Relaxed crystal structures

LiMoO3 (P-1), relaxed in r2SCAN:
{"group": "P-1", "cell": {"a": 4.942, "b": 5.039, "c": 5.565, "alpha": 63.48, "beta": 65.06, "gamma": 61.68}, "sites": [["Li", "2i", 0.1555, 0.1478, 0.0706], ["Mo", "2i", 0.3738, 0.336, 0.446], ["O", "2i", 0.0645, 0.4323, 0.2867], ["O", "2i", 0.2605, 0.9229, 0.7351], ["O", "2i", 0.4615, 0.7287, 0.2501]]}

CaMoO3 (R-3c), relaxed in r2SCAN:
{"group": "R-3c", "cell": {"a": 5.571, "c": 13.345}, "sites": [["Ca", "6a", 0, 0, 0.25], ["Mo", "6b", 0, 0, 0], ["O", "18e", 0.4212, 0, 0.25]]}

Li3Mo3O8 (R3m), relaxed in r2SCAN:
{"group": "R3m", "cell": {"a": 5.761, "c": 15.351}, "sites": [["Li", "3a", 0, 0, 0.135], ["Li", "3a", 0, 0, 0.8839], ["Li", "3a", 0, 0, 0.4971], ["Mo", "9b", 0.5157, 0.4843, 0.0055], ["O", "3a", 0, 0, 0.7635], ["O", "3a", 0, 0, 0.2686], ["O", "9b", 0.8246, 0.1754, 0.9263], ["O", "9b", 0.1758, 0.8242, 0.0724]]}
